Relaxed structures from a DFT study of Si on N's site at the intrinsic stacking fault on (111) in BN (F-43m)

They can include metastable forms and reference structures, such as a clean host or a free molecule. Learned potentials proposed many of the starting structures, and made any amorphous part.

A guest at one site (B132N131Si, charge -1), relaxed in r2SCAN:
264
Lattice="7.6573 -4.4209 0 0 8.8419 0 0 0 22.9619" pbc="T T T"
N 3.829 -2.211 1.558
N 6.382 -2.211 1.56
N 0 0 1.558
N 2.552 0 1.558
N 5.105 -0.001 1.558
N 1.276 2.21 1.558
N 3.828 2.21 1.56
N 6.381 2.21 1.558
N 0 4.421 1.558
N 2.553 4.421 1.558
N 5.104 4.42 1.558
N 1.276 6.632 1.56
B 5.105 -2.948 2.074
B 1.276 -0.737 2.074
B 3.829 -0.737 2.073
B 6.381 -0.737 2.074
B 0 1.473 2.074
B 2.552 1.473 2.074
B 5.105 1.473 2.074
B 1.276 3.684 2.073
B 3.828 3.684 2.074
B 6.381 3.684 2.073
B 0 5.895 2.074
B 2.553 5.895 2.074
N 5.105 -2.948 3.636
N 1.276 -0.737 3.636
N 3.829 -0.737 3.635
N 6.381 -0.737 3.636
N 0 1.473 3.636
N 2.552 1.473 3.636
N 5.105 1.473 3.636
N 1.276 3.684 3.635
N 3.829 3.684 3.636
N 6.381 3.684 3.635
N 0 5.894 3.636
N 2.552 5.894 3.636
B 6.381 -3.685 4.154
B 2.552 -1.474 4.154
B 5.105 -1.474 4.154
B 1.276 0.736 4.154
B 3.829 0.736 4.154
B 6.381 0.736 4.154
B 0 2.947 4.154
B 2.552 2.947 4.154
B 5.105 2.947 4.154
B 1.276 5.157 4.154
B 3.829 5.157 4.154
B 0 7.368 4.154
N 6.381 -3.684 5.712
N 2.552 -1.474 5.712
N 5.105 -1.474 5.712
N 1.276 0.736 5.713
N 3.829 0.736 5.712
N 6.381 0.736 5.712
N 0 2.947 5.712
N 2.552 2.947 5.712
N 5.105 2.947 5.712
N 1.276 5.157 5.712
N 3.829 5.157 5.712
N 0 7.368 5.712
B 3.828 -2.211 6.233
B 6.381 -2.211 6.233
B 0 0 6.233
B 2.552 0 6.233
B 5.105 0 6.233
B 1.276 2.21 6.233
B 3.829 2.21 6.233
B 6.381 2.21 6.233
B 0 4.42 6.233
B 2.553 4.42 6.233
B 5.105 4.421 6.233
B 1.276 6.631 6.233
N 6.38 -2.21 7.788
N 0 -0.001 7.788
N 2.553 -0.001 7.788
N 5.105 0 7.788
N 1.276 2.21 7.788
N 3.83 2.211 7.788
N 6.381 2.21 7.788
N 0 4.42 7.788
N 2.553 4.42 7.788
N 5.105 4.421 7.788
N 1.276 6.63 7.788
N 3.828 6.631 7.788
B 5.104 -2.947 8.311
B 7.657 -2.947 8.311
B 3.829 -0.738 8.31
B 6.38 -0.737 8.311
B 2.553 1.474 8.311
B 5.106 1.474 8.311
B 1.276 3.684 8.31
B 3.83 3.684 8.311
B 6.381 3.683 8.31
B 0 5.893 8.311
B 2.552 5.893 8.311
B 1.276 8.104 8.311
N 5.103 -2.947 9.864
N 7.655 -2.946 9.862
N 3.831 -0.738 9.861
N 6.38 -0.736 9.864
N 2.554 1.474 9.862
N 5.107 1.474 9.864
N 1.276 3.686 9.861
N 3.83 3.685 9.864
N 6.379 3.683 9.861
N 0 5.892 9.864
N 2.553 5.892 9.864
N 1.276 8.102 9.862
B 5.105 -1.474 10.396
B 1.276 0.736 10.392
B 3.833 0.735 10.391
B 6.381 0.736 10.396
B 5.105 2.947 10.396
B 7.654 2.944 10.391
B -0.001 2.951 10.391
B 2.553 2.951 10.391
B 1.276 5.158 10.396
B 3.829 5.157 10.396
B 6.377 5.156 10.391
B 2.556 7.365 10.391
N 7.654 -1.464 11.949
N 1.276 0.736 11.943
N 3.838 0.734 11.949
N 7.65 2.94 11.949
N 2.555 2.957 11.949
N 6.371 5.155 11.949
N 2.559 7.36 11.949
N 5.105 -1.474 11.963
N 6.381 0.736 11.962
N 5.105 2.947 11.963
N 1.276 5.157 11.963
N 3.829 5.157 11.962
B 7.635 -2.935 12.469
B 3.828 -0.737 12.496
B 6.379 -0.734 12.498
B 2.574 1.486 12.469
B 5.108 1.473 12.498
B 7.656 1.47 12.498
B 1.276 3.683 12.496
B 3.83 3.686 12.498
B 6.381 3.684 12.496
B 2.554 5.891 12.498
B 5.102 5.894 12.498
B 1.276 8.079 12.469
N 7.622 -2.927 14.001
N 2.588 1.494 14.001
N 1.276 8.064 14.001
N 3.829 -0.737 14.068
N 6.377 -0.732 14.066
N 5.112 1.474 14.066
N 7.655 1.467 14.066
N 1.276 3.684 14.068
N 3.833 3.689 14.066
N 6.381 3.684 14.068
N 2.555 5.888 14.066
N 5.098 5.895 14.066
B 1.276 0.736 14.391
B 5.105 -1.474 14.601
B 7.654 -1.47 14.597
B 3.834 0.737 14.597
B 6.381 0.736 14.6
B 5.105 2.947 14.601
B 7.656 2.942 14.597
B 2.556 2.951 14.597
B 1.276 5.158 14.601
B 3.829 5.157 14.6
B 6.376 5.158 14.597
B 2.554 7.363 14.597
N 5.11 -1.477 16.164
N 7.624 -1.405 16.169
Si 1.276 0.736 16.177
N 3.905 0.73 16.169
N 6.381 0.736 16.167
N 5.1 2.944 16.164
N 7.614 2.884 16.169
N 2.585 3.016 16.169
N 1.276 5.163 16.164
N 3.829 5.157 16.167
N 6.305 5.151 16.169
N 2.596 7.305 16.169
B 6.379 -2.21 16.686
B 5.134 -0.001 16.683
B 7.643 0.026 16.683
B 3.831 2.211 16.686
B 6.366 2.185 16.683
B 2.566 4.446 16.683
B 5.075 4.42 16.683
B 1.276 6.629 16.686
B 3.844 6.606 16.683
B 2.733 -0.105 16.769
B 1.276 2.419 16.769
B 7.476 4.316 16.769
N 6.383 -2.212 18.262
N 2.598 -0.027 18.329
N 5.116 -0.005 18.269
N 7.656 0.011 18.269
N 3.827 2.209 18.262
N 6.371 2.203 18.269
N 1.276 2.263 18.329
N 2.554 4.432 18.269
N 5.094 4.416 18.269
N 7.611 4.394 18.329
N 1.276 6.633 18.262
N 3.838 6.624 18.269
B 7.655 -2.946 18.788
B 3.846 -0.747 18.814
B 6.386 -0.736 18.78
B 2.555 1.475 18.788
B 5.103 1.468 18.78
B 7.653 1.477 18.78
B 1.276 3.704 18.814
B 3.823 3.685 18.78
B 6.364 3.674 18.814
B 2.556 5.898 18.78
B 5.106 5.889 18.78
B 1.276 8.102 18.788
N 7.655 -2.946 20.363
N 3.844 -0.746 20.377
N 6.385 -0.738 20.356
N 2.555 1.475 20.363
N 5.102 1.47 20.356
N 7.656 1.477 20.356
N 1.276 3.702 20.377
N 3.825 3.683 20.356
N 6.365 3.675 20.377
N 2.553 5.898 20.356
N 5.108 5.891 20.356
N 1.276 8.102 20.363
B 2.556 -1.475 20.875
B 5.112 -1.478 20.877
B 1.276 0.736 20.87
B 3.831 0.734 20.875
B 6.381 0.736 20.867
B 0.001 2.95 20.875
B 2.551 2.95 20.875
B 5.098 2.943 20.877
B 7.654 2.946 20.875
B 1.276 5.165 20.877
B 3.829 5.157 20.867
B 6.379 5.155 20.875
N 2.553 -1.474 22.443
N 5.11 -1.477 22.444
N 1.276 0.736 22.441
N 3.829 0.736 22.443
N 6.381 0.736 22.438
N 0 2.948 22.443
N 2.552 2.948 22.443
N 5.1 2.944 22.444
N 7.656 2.947 22.443
N 1.276 5.163 22.444
N 3.829 5.157 22.438
N 6.38 5.157 22.443
B 3.83 -2.211 22.954
B 6.383 -2.212 22.957
B 0 0 22.955
B 2.553 0 22.955
B 5.106 -0.001 22.954
B 1.276 2.21 22.955
B 3.827 2.209 22.957
B 6.38 2.209 22.954
B 0 4.422 22.954
B 2.552 4.422 22.954
B 5.104 4.42 22.954
B 1.276 6.633 22.957

A guest at one site (B132N131Si, charge -1), relaxed in r2SCAN:
264
Lattice="7.6573 -4.4209 0 0 8.8419 0 0 0 22.9619" pbc="T T T"
B 2.732 -0.104 0.056
B 1.276 2.419 0.056
B 7.477 4.317 0.056
N 6.383 -2.211 1.552
N 2.597 -0.026 1.618
N 5.115 -0.004 1.56
N 7.656 0.012 1.56
N 3.827 2.21 1.552
N 6.371 2.204 1.56
N 1.276 2.263 1.618
N 2.554 4.433 1.56
N 5.094 4.416 1.56
N 7.612 4.395 1.618
N 1.276 6.634 1.552
N 3.838 6.625 1.56
B 7.655 -2.946 2.077
B 3.846 -0.746 2.103
B 6.386 -0.735 2.07
B 2.554 1.475 2.077
B 5.103 1.469 2.07
B 7.653 1.478 2.07
B 1.276 3.704 2.103
B 3.823 3.686 2.07
B 6.364 3.675 2.103
B 2.556 5.899 2.07
B 5.106 5.89 2.07
B 1.276 8.103 2.077
N 6.385 -0.738 3.646
N 5.102 1.471 3.646
N 7.656 1.478 3.646
N 3.825 3.683 3.646
N 2.553 5.899 3.646
N 5.107 5.892 3.646
N 7.655 -2.946 3.653
N 3.844 -0.745 3.666
N 2.555 1.475 3.653
N 1.276 3.702 3.666
N 6.366 3.676 3.666
N 1.276 8.103 3.653
B 2.555 -1.474 4.164
B 5.112 -1.477 4.167
B 1.276 0.737 4.16
B 3.83 0.735 4.164
B 6.381 0.737 4.157
B 5.098 2.944 4.167
B 7.654 2.947 4.164
B 0.001 2.95 4.164
B 2.551 2.95 4.164
B 1.276 5.166 4.167
B 3.829 5.158 4.157
B 6.379 5.156 4.164
N 6.38 -3.684 5.733
N 2.553 -1.474 5.733
N 5.109 -1.476 5.734
N 1.276 0.737 5.731
N 3.829 0.737 5.733
N 6.381 0.737 5.729
N 0 2.948 5.733
N 2.552 2.948 5.733
N 5.1 2.945 5.734
N 7.656 2.947 5.733
N 1.276 5.163 5.734
N 3.829 5.158 5.729
B 3.83 -2.211 6.245
B 6.382 -2.211 6.248
B 0 0 6.245
B 2.552 0 6.245
B 5.106 -0.001 6.245
B 1.276 2.211 6.245
B 3.827 2.21 6.248
B 6.38 2.21 6.245
B 0 4.423 6.245
B 2.552 4.423 6.245
B 5.104 4.42 6.245
B 1.276 6.633 6.248
N 3.829 -2.211 7.81
N 6.382 -2.211 7.812
N 0 0 7.811
N 2.552 0 7.811
N 5.105 0 7.81
N 1.276 2.211 7.811
N 3.828 2.21 7.812
N 6.381 2.21 7.81
N 0 4.422 7.81
N 2.552 4.422 7.81
N 5.104 4.421 7.81
N 1.276 6.633 7.812
B 5.105 -2.947 8.326
B 1.276 -0.736 8.327
B 3.829 -0.737 8.326
B 6.381 -0.737 8.326
B 0 1.474 8.327
B 2.552 1.474 8.327
B 5.105 1.474 8.326
B 1.276 3.685 8.326
B 3.828 3.684 8.326
B 6.381 3.684 8.326
B 0 5.895 8.326
B 2.552 5.895 8.326
N 5.105 -2.947 9.888
N 1.276 -0.736 9.888
N 3.829 -0.737 9.887
N 6.381 -0.736 9.888
N 0 1.474 9.888
N 2.552 1.474 9.888
N 5.105 1.474 9.888
N 1.276 3.685 9.887
N 3.828 3.685 9.888
N 6.381 3.684 9.887
N 0 5.895 9.888
N 2.552 5.895 9.888
B 6.381 -3.684 10.41
B 2.552 -1.473 10.41
B 5.105 -1.473 10.41
B 1.276 0.737 10.411
B 3.829 0.737 10.41
B 6.381 0.737 10.41
B 0 2.948 10.41
B 2.552 2.948 10.41
B 5.105 2.948 10.41
B 1.276 5.158 10.41
B 3.829 5.158 10.41
B 0 7.369 10.41
N 6.381 -3.684 11.981
N 2.552 -1.473 11.981
N 5.105 -1.473 11.981
N 1.276 0.737 11.982
N 3.829 0.737 11.981
N 6.381 0.737 11.981
N 0 2.948 11.981
N 2.553 2.948 11.981
N 5.105 2.948 11.981
N 1.276 5.158 11.981
N 3.829 5.158 11.981
N 0 7.368 11.981
B 5.104 -2.947 12.51
B 1.276 -0.737 12.51
B 3.828 -0.736 12.509
B 6.381 -0.736 12.51
B 0 1.474 12.51
B 2.552 1.474 12.51
B 5.105 1.474 12.51
B 1.276 3.684 12.509
B 3.829 3.685 12.51
B 6.381 3.685 12.509
B 0 5.895 12.51
B 2.552 5.895 12.51
N 5.104 -2.946 14.077
N 1.276 -0.737 14.077
N 3.828 -0.736 14.075
N 6.38 -0.736 14.077
N 0 1.474 14.077
N 2.553 1.474 14.077
N 5.106 1.474 14.077
N 1.276 3.683 14.075
N 3.829 3.685 14.077
N 6.382 3.685 14.075
N 0 5.894 14.077
N 2.552 5.894 14.077
B 6.38 -3.683 14.602
B 2.552 -1.474 14.602
B 5.102 -1.472 14.602
B 1.276 0.737 14.604
B 3.829 0.738 14.602
B 6.381 0.737 14.604
B -0.001 2.948 14.602
B 2.553 2.948 14.602
B 5.107 2.949 14.602
B 1.276 5.155 14.602
B 3.829 5.158 14.604
B 0 7.368 14.602
N 6.379 -3.682 16.153
N 5.1 -1.471 16.152
N 7.655 -1.472 16.153
N 1.276 0.737 16.155
N 3.83 0.738 16.153
N 6.381 0.737 16.158
N 2.554 2.948 16.153
N 5.11 2.95 16.152
N 1.276 5.153 16.152
N 3.829 5.158 16.158
N 0 7.366 16.153
N 2.552 7.366 16.153
B 3.826 -2.21 16.682
B 6.373 -2.206 16.674
B 2.554 -0.001 16.679
B 5.103 0.002 16.682
B 1.276 2.213 16.679
B 3.836 2.215 16.674
B 6.383 2.211 16.682
B -0.001 4.419 16.682
B 2.553 4.419 16.682
B 5.106 4.423 16.682
B 7.655 4.42 16.679
B 1.276 6.623 16.674
N 6.366 -2.201 18.216
N 2.557 -0.002 18.224
N 5.103 0.003 18.237
N 7.655 -0.003 18.237
N 1.276 2.216 18.224
N 3.844 2.22 18.216
N 6.384 2.211 18.237
N 2.554 4.418 18.237
N 5.107 4.424 18.237
N 7.653 4.419 18.224
N 1.276 6.614 18.216
N 3.825 6.632 18.237
B 7.634 -2.934 18.738
B 2.575 1.487 18.738
B 1.276 8.079 18.738
B 5.101 -2.943 18.762
B 3.826 -0.735 18.765
B 6.376 -0.735 18.762
B 5.109 1.478 18.762
B 1.276 3.681 18.765
B 3.834 3.686 18.762
B 6.384 3.686 18.765
B 0.001 5.889 18.762
B 2.551 5.889 18.762
N 5.098 -2.944 20.32
N 7.62 -2.925 20.255
N 3.828 -0.736 20.325
N 6.375 -0.732 20.32
N 2.59 1.496 20.255
N 5.112 1.477 20.32
N 7.656 1.467 20.32
N 1.276 3.684 20.325
N 3.835 3.689 20.32
N 6.382 3.685 20.325
N 2.553 5.887 20.32
N 1.276 8.062 20.255
B 1.276 0.737 20.629
B 7.653 -1.469 20.849
B 3.835 0.739 20.849
B 6.381 0.737 20.849
B 7.656 2.941 20.849
B 2.557 2.952 20.849
B 3.829 5.158 20.849
B 6.375 5.16 20.849
B 2.554 7.362 20.849
B 5.104 -1.473 20.853
B 5.106 2.948 20.853
B 1.276 5.157 20.853
N 5.109 -1.476 22.418
N 7.623 -1.404 22.422
Si 1.276 0.737 22.42
N 3.905 0.732 22.422
N 6.381 0.737 22.418
N 5.1 2.945 22.418
N 7.614 2.884 22.422
N 2.586 3.017 22.422
N 1.276 5.163 22.418
N 3.829 5.158 22.418
N 6.304 5.153 22.422
N 2.595 7.305 22.422
B 6.378 -2.209 22.939
B 5.134 0 22.936
B 7.643 0.026 22.936
B 3.831 2.212 22.939
B 6.366 2.186 22.936
B 2.566 4.447 22.936
B 5.075 4.421 22.936
B 1.276 6.629 22.939
B 3.844 6.607 22.936

A guest at one site (B132N131Si, charge -1), relaxed in r2SCAN:
264
Lattice="7.6573 -4.4209 0 0 8.8419 0 0 0 22.9619" pbc="T T T"
N 3.834 -2.213 1.54
N 6.348 -2.142 1.544
Si 0.001 0 1.542
N 2.63 -0.006 1.544
N 5.106 0 1.54
N 6.339 2.146 1.544
N 3.825 2.208 1.54
N 1.311 2.279 1.544
N 0.001 4.426 1.54
N 2.553 4.421 1.54
N 5.029 4.415 1.544
N 1.32 6.567 1.544
B 5.103 -2.946 2.061
B 1.457 -0.841 2.14
B 3.859 -0.738 2.058
B 6.368 -0.711 2.058
B 5.09 1.448 2.058
B 2.556 1.475 2.061
B 0.001 1.681 2.14
B 6.202 3.58 2.14
B 1.291 3.71 2.058
B 3.8 3.683 2.058
B 0.001 5.891 2.061
B 2.568 5.869 2.058
N 5.107 -2.949 3.636
N 3.84 -0.742 3.643
N 6.381 -0.725 3.643
N 2.551 1.472 3.636
N 5.096 1.467 3.643
N 1.278 3.696 3.643
N 3.819 3.679 3.643
N 0.001 5.896 3.636
N 2.563 5.887 3.643
N 1.322 -0.763 3.702
N 0.001 1.525 3.702
N 6.337 3.658 3.702
B 6.38 -3.683 4.161
B 2.57 -1.484 4.187
B 5.111 -1.473 4.154
B 1.279 0.738 4.161
B 3.828 0.731 4.154
B 6.378 0.74 4.154
B 2.548 2.948 4.154
B 5.088 2.937 4.187
B 0.001 2.967 4.187
B 1.281 5.161 4.154
B 3.831 5.152 4.154
B 0.001 7.365 4.161
N 6.379 -3.683 5.737
N 5.109 -1.475 5.73
N 1.279 0.738 5.737
N 3.827 0.734 5.73
N 6.381 0.74 5.73
N 2.549 2.946 5.73
N 1.278 5.161 5.73
N 3.832 5.155 5.73
N 0.001 7.365 5.737
N 2.568 -1.483 5.75
N 5.09 2.938 5.75
N 0.001 2.965 5.75
B 6.383 -2.208 6.248
B 0.001 0 6.244
B 2.555 -0.003 6.248
B 5.106 0 6.241
B 1.276 2.213 6.248
B 6.379 2.21 6.248
B 2.553 4.421 6.241
B 5.104 4.418 6.248
B 1.28 6.631 6.248
B 3.836 -2.215 6.251
B 3.823 2.206 6.251
B 0.001 4.429 6.251
N 3.834 -2.213 7.818
N 6.382 -2.21 7.817
N 0.001 0 7.815
N 2.554 -0.001 7.817
N 5.106 0 7.813
N 1.277 2.211 7.817
N 3.825 2.208 7.818
N 6.381 2.21 7.817
N 0.001 4.426 7.818
N 2.553 4.421 7.813
N 5.105 4.42 7.817
N 1.278 6.631 7.817
B 5.107 -2.948 8.331
B 1.277 -0.737 8.328
B 3.83 -0.738 8.328
B 6.382 -0.736 8.328
B 0.001 1.474 8.328
B 2.552 1.473 8.331
B 5.104 1.473 8.328
B 1.277 3.685 8.328
B 3.828 3.683 8.328
B 6.382 3.684 8.328
B 0.001 5.896 8.331
B 2.554 5.894 8.328
N 5.106 -2.948 9.895
N 1.277 -0.737 9.894
N 3.83 -0.737 9.894
N 6.382 -0.737 9.894
N 0.001 1.473 9.894
N 2.552 1.473 9.895
N 5.105 1.473 9.894
N 1.277 3.684 9.894
N 3.829 3.684 9.894
N 6.382 3.684 9.894
N 0.001 5.895 9.895
N 2.554 5.894 9.894
B 6.382 -3.685 10.415
B 2.553 -1.474 10.414
B 5.106 -1.474 10.414
B 1.277 0.736 10.415
B 3.829 0.736 10.414
B 6.382 0.737 10.414
B 0.001 2.947 10.414
B 2.553 2.947 10.414
B 5.105 2.947 10.414
B 1.277 5.158 10.414
B 3.83 5.157 10.414
B 0.001 7.368 10.415
N 6.382 -3.685 11.989
N 2.553 -1.474 11.988
N 5.106 -1.474 11.988
N 1.277 0.736 11.989
N 3.829 0.736 11.988
N 6.382 0.737 11.988
N 0.001 2.947 11.988
N 2.553 2.947 11.988
N 5.106 2.947 11.988
N 1.277 5.157 11.988
N 3.829 5.157 11.988
N 0.001 7.368 11.989
B 5.106 -2.948 12.514
B 1.277 -0.737 12.514
B 3.829 -0.737 12.514
B 6.382 -0.737 12.514
B 0.001 1.473 12.514
B 2.553 1.473 12.514
B 5.106 1.473 12.514
B 1.277 3.684 12.514
B 3.829 3.684 12.514
B 6.382 3.684 12.514
B 0.001 5.894 12.514
B 2.553 5.894 12.514
N 5.105 -2.948 14.084
N 1.277 -0.737 14.084
N 3.829 -0.737 14.084
N 6.382 -0.737 14.084
N 0.001 1.473 14.084
N 2.553 1.473 14.084
N 5.106 1.473 14.084
N 1.277 3.684 14.084
N 3.829 3.684 14.084
N 6.382 3.684 14.084
N 0.001 5.894 14.084
N 2.553 5.894 14.084
B 6.382 -3.684 14.608
B 2.553 -1.474 14.607
B 5.105 -1.474 14.608
B 1.277 0.736 14.608
B 3.83 0.737 14.608
B 6.382 0.736 14.608
B 0.001 2.946 14.607
B 2.553 2.947 14.608
B 5.106 2.947 14.607
B 1.277 5.157 14.608
B 3.829 5.158 14.608
B 0.001 7.368 14.608
N 6.382 -3.684 16.162
N 2.552 -1.474 16.161
N 5.105 -1.474 16.163
N 1.277 0.737 16.162
N 3.83 0.737 16.163
N 6.382 0.735 16.163
N 0.001 2.946 16.161
N 2.554 2.947 16.163
N 5.106 2.947 16.161
N 1.277 5.156 16.163
N 3.829 5.158 16.163
N 0.001 7.368 16.162
B 3.827 -2.209 16.685
B 6.381 -2.211 16.685
B 0.001 0 16.687
B 2.554 0 16.685
B 5.106 0 16.687
B 1.278 2.21 16.685
B 3.832 2.212 16.685
B 6.382 2.209 16.685
B 0.001 4.418 16.685
B 2.553 4.421 16.687
B 5.105 4.421 16.685
B 1.277 6.63 16.685
N 3.825 -2.208 18.236
N 6.38 -2.21 18.237
N 0.001 0 18.239
N 2.555 0.001 18.237
N 5.106 0 18.242
N 1.279 2.211 18.237
N 3.834 2.213 18.236
N 6.382 2.208 18.237
N 0.001 4.415 18.236
N 2.553 4.421 18.242
N 5.104 4.422 18.237
N 1.277 6.629 18.237
B 5.098 -2.943 18.758
B 1.279 -0.738 18.763
B 3.828 -0.735 18.766
B 6.381 -0.74 18.766
B 0.001 1.475 18.763
B 2.561 1.478 18.758
B 5.108 1.474 18.766
B 1.278 3.681 18.766
B 3.831 3.686 18.766
B 6.38 3.683 18.763
B 0.001 5.885 18.758
B 2.551 5.895 18.766
N 5.09 -2.939 20.3
N 1.282 -0.74 20.308
N 3.828 -0.734 20.321
N 6.38 -0.74 20.321
N 0.001 1.479 20.308
N 2.568 1.482 20.3
N 5.109 1.473 20.321
N 1.279 3.681 20.321
N 3.831 3.687 20.321
N 6.377 3.681 20.308
N 0.001 5.877 20.3
N 2.55 5.894 20.321
B 6.359 -3.671 20.822
B 2.55 -1.472 20.849
B 5.1 -1.472 20.846
B 1.3 0.75 20.821
B 3.834 0.74 20.846
B 6.383 0.731 20.846
B 0.001 2.944 20.849
B 2.559 2.949 20.846
B 5.108 2.949 20.849
B 1.276 5.152 20.846
B 3.825 5.161 20.846
B 0.001 7.342 20.822
N 6.344 -3.663 22.339
N 1.315 0.758 22.339
N 0.001 7.325 22.339
N 2.552 -1.473 22.409
N 5.099 -1.47 22.404
N 3.836 0.74 22.404
N 6.381 0.729 22.404
N 0.001 2.946 22.409
N 5.106 2.947 22.409
N 2.559 2.951 22.404
N 1.278 5.15 22.404
N 3.823 5.161 22.404
B 0.001 0 22.713
B 3.828 -2.21 22.937
B 6.377 -2.206 22.932
B 2.559 0.002 22.932
B 5.106 0 22.933
B 1.281 2.215 22.932
B 3.83 2.211 22.937
B 6.38 2.204 22.932
B 0.001 4.419 22.937
B 2.553 4.421 22.933
B 5.099 4.423 22.932
B 1.278 6.625 22.932
